Relaxed structures: P63/mmc Zn(0001) on Fm-3m Pd(111)

13 cells of Zn(0001) on 12 of Pd(111), with [7-5-20] along [1-21]; the film is strained by +0.8% and +0.8% in the plane and −2.0% along its normal. The learned potential PET-MAD placed the film on the substrate, for up to three pairs of terminations. DFT then relaxed up to 6 Å on each side of the interface, with the rest of the substrate held and the rest of the film rigid, and the same atoms of each slab alone.

The interface (Pd72Zn65), relaxed in r2SCAN+rVV10:
137
Lattice="0 9.5462 0 -8.2673 -4.7731 0 0 0 35.84" pbc="T T F"
Pd -8.265 -1.591 6.699
Pd -5.509 -1.591 6.699
Pd -6.887 0.795 6.699
Pd -4.131 0.795 6.699
Pd -1.375 0.795 6.699
Pd -8.265 3.182 6.699
Pd -5.509 3.182 6.699
Pd -2.753 3.182 6.699
Pd -6.887 5.568 6.699
Pd -4.131 5.568 6.699
Pd -1.375 5.568 6.699
Pd -2.753 7.955 6.699
Pd -8.266 -3.185 8.955
Pd -6.888 -0.799 8.955
Pd -4.133 -0.799 8.955
Pd -8.266 1.588 8.955
Pd -5.511 1.588 8.955
Pd -2.755 1.588 8.955
Pd -6.888 3.975 8.955
Pd -4.133 3.975 8.955
Pd -1.377 3.974 8.955
Pd -5.511 6.361 8.955
Pd -2.755 6.361 8.955
Pd -1.377 8.748 8.955
Pd -6.889 -2.387 11.182
Pd -4.134 -2.387 11.182
Pd -5.511 0 11.182
Pd -2.756 0 11.182
Pd 0 0 11.182
Pd -6.889 2.387 11.182
Pd -4.134 2.387 11.182
Pd -1.378 2.387 11.182
Pd -5.511 4.773 11.182
Pd -2.756 4.773 11.182
Pd 0 4.773 11.182
Pd -1.378 7.16 11.182
Pd -6.903 -3.962 13.425
Pd -5.517 -1.578 13.414
Pd -2.761 -1.582 13.425
Pd -6.903 0.804 13.405
Pd -4.144 0.805 13.422
Pd -1.389 0.805 13.438
Pd -5.531 3.194 13.412
Pd -2.773 3.186 13.425
Pd -0.012 3.189 13.42
Pd -4.146 5.578 13.417
Pd -1.39 5.569 13.412
Pd -0.014 7.965 13.419
Pd -6.895 -0.77 15.649
Pd -5.548 1.617 15.645
Pd -0.023 6.369 15.649
Pd -5.523 -3.152 15.661
Pd -4.138 -0.78 15.667
Pd -1.389 -0.785 15.688
Pd -2.783 1.602 15.686
Pd -0.017 1.623 15.69
Pd -6.926 4.007 15.664
Pd -4.174 3.994 15.655
Pd -1.398 3.981 15.665
Pd -2.768 6.362 15.657
Pd -6.841 -2.307 17.942
Pd -8.257 -0.024 17.941
Pd -5.479 0.05 17.928
Pd -6.958 2.421 17.939
Pd -4.214 2.398 17.925
Pd -2.791 4.718 17.93
Pd -5.56 4.821 17.935
Pd -1.372 7.103 17.945
Pd -4.083 7.154 17.941
Pd -2.735 -0.015 17.971
Pd -0.012 0.067 17.979
Pd -1.418 2.391 17.975
Zn -6.584 -0.624 20.027
Zn -1.418 0.875 20.029
Zn -5.737 1.997 20.043
Zn -0.142 6.117 20.024
Zn -7.15 -3.353 20.104
Zn -4.046 0.194 20.081
Zn -3.152 2.875 20.064
Zn -0.733 3.535 20.083
Zn -7.696 3.724 20.1
Zn -2.217 7.974 20.074
Zn -2.684 5.497 20.215
Zn -4.755 -2.419 20.264
Zn -5.113 4.529 20.294
Zn -8.196 -4.267 22.328
Zn -7.535 -1.682 22.31
Zn -2.461 -0.185 22.318
Zn -6.907 0.906 22.297
Zn -4.349 1.648 22.309
Zn -1.799 2.355 22.307
Zn -1.162 4.945 22.334
Zn -0.562 7.506 22.308
Zn -5.015 -0.901 22.353
Zn -6.276 3.441 22.361
Zn -3.686 4.192 22.389
Zn -5.654 6.024 22.405
Zn -3.096 6.808 22.387
Zn -7.127 -3.133 24.577
Zn -4.583 -2.399 24.577
Zn -6.491 -0.563 24.577
Zn -3.947 0.171 24.577
Zn -1.403 0.905 24.577
Zn -5.855 2.007 24.577
Zn -3.311 2.741 24.577
Zn -0.767 3.476 24.577
Zn -7.763 3.843 24.577
Zn -5.219 4.577 24.577
Zn -2.675 5.311 24.577
Zn -0.131 6.046 24.577
Zn -2.039 7.882 24.577
Zn -8.184 -4.229 26.841
Zn -7.548 -1.659 26.841
Zn -5.004 -0.925 26.841
Zn -2.461 -0.19 26.841
Zn -6.912 0.911 26.841
Zn -4.369 1.645 26.841
Zn -1.825 2.38 26.841
Zn -6.276 3.481 26.841
Zn -3.733 4.216 26.841
Zn -1.189 4.95 26.841
Zn -5.64 6.051 26.841
Zn -3.097 6.786 26.841
Zn -0.553 7.52 26.841
Zn -7.127 -3.127 29.193
Zn -4.583 -2.393 29.193
Zn -6.491 -0.557 29.193
Zn -3.947 0.177 29.193
Zn -1.403 0.912 29.193
Zn -5.855 2.013 29.193
Zn -3.311 2.747 29.193
Zn -0.767 3.482 29.193
Zn -7.763 3.849 29.193
Zn -5.219 4.583 29.193
Zn -2.675 5.317 29.193
Zn -0.131 6.052 29.193
Zn -2.039 7.888 29.193

The strained slab of P63/mmc Zn(0001) alone (Zn65), relaxed in r2SCAN+rVV10:
65
Lattice="0 9.5462 0 -8.2673 -4.7731 0 0 0 22.4" pbc="T T F"
Zn -7.126 -3.134 6.587
Zn -4.582 -2.4 6.587
Zn -6.49 -0.564 6.587
Zn -3.946 0.171 6.587
Zn -1.402 0.905 6.587
Zn -5.854 2.006 6.587
Zn -3.31 2.741 6.587
Zn -0.766 3.475 6.587
Zn -7.762 3.842 6.587
Zn -5.218 4.577 6.587
Zn -2.674 5.311 6.587
Zn -0.13 6.045 6.587
Zn -2.038 7.881 6.587
Zn -8.182 -4.235 8.938
Zn -7.546 -1.665 8.938
Zn -5.003 -0.931 8.938
Zn -2.459 -0.196 8.938
Zn -6.91 0.905 8.938
Zn -4.367 1.639 8.938
Zn -1.823 2.374 8.938
Zn -6.274 3.475 8.938
Zn -3.731 4.21 8.938
Zn -1.187 4.944 8.938
Zn -5.638 6.045 8.938
Zn -3.095 6.78 8.938
Zn -0.551 7.514 8.938
Zn -7.12 -3.135 11.197
Zn -4.577 -2.401 11.197
Zn -6.484 -0.565 11.197
Zn -3.941 0.169 11.197
Zn -1.397 0.904 11.197
Zn -5.848 2.005 11.197
Zn -3.305 2.74 11.197
Zn -0.761 3.474 11.197
Zn -7.756 3.841 11.197
Zn -5.213 4.575 11.197
Zn -2.669 5.31 11.197
Zn -0.125 6.044 11.197
Zn -2.033 7.88 11.197
Zn -8.178 -4.231 13.461
Zn -7.542 -1.661 13.461
Zn -4.998 -0.927 13.461
Zn -2.454 -0.192 13.461
Zn -6.906 0.909 13.461
Zn -4.362 1.644 13.461
Zn -1.819 2.378 13.461
Zn -6.27 3.479 13.461
Zn -3.726 4.214 13.461
Zn -1.183 4.948 13.461
Zn -5.634 6.05 13.461
Zn -3.09 6.784 13.461
Zn -0.547 7.518 13.461
Zn -7.12 -3.129 15.813
Zn -4.577 -2.395 15.813
Zn -6.484 -0.559 15.813
Zn -3.941 0.175 15.813
Zn -1.397 0.91 15.813
Zn -5.849 2.011 15.813
Zn -3.305 2.745 15.813
Zn -0.761 3.48 15.813
Zn -7.756 3.847 15.813
Zn -5.213 4.581 15.813
Zn -2.669 5.316 15.813
Zn -0.125 6.05 15.813
Zn -2.033 7.886 15.813
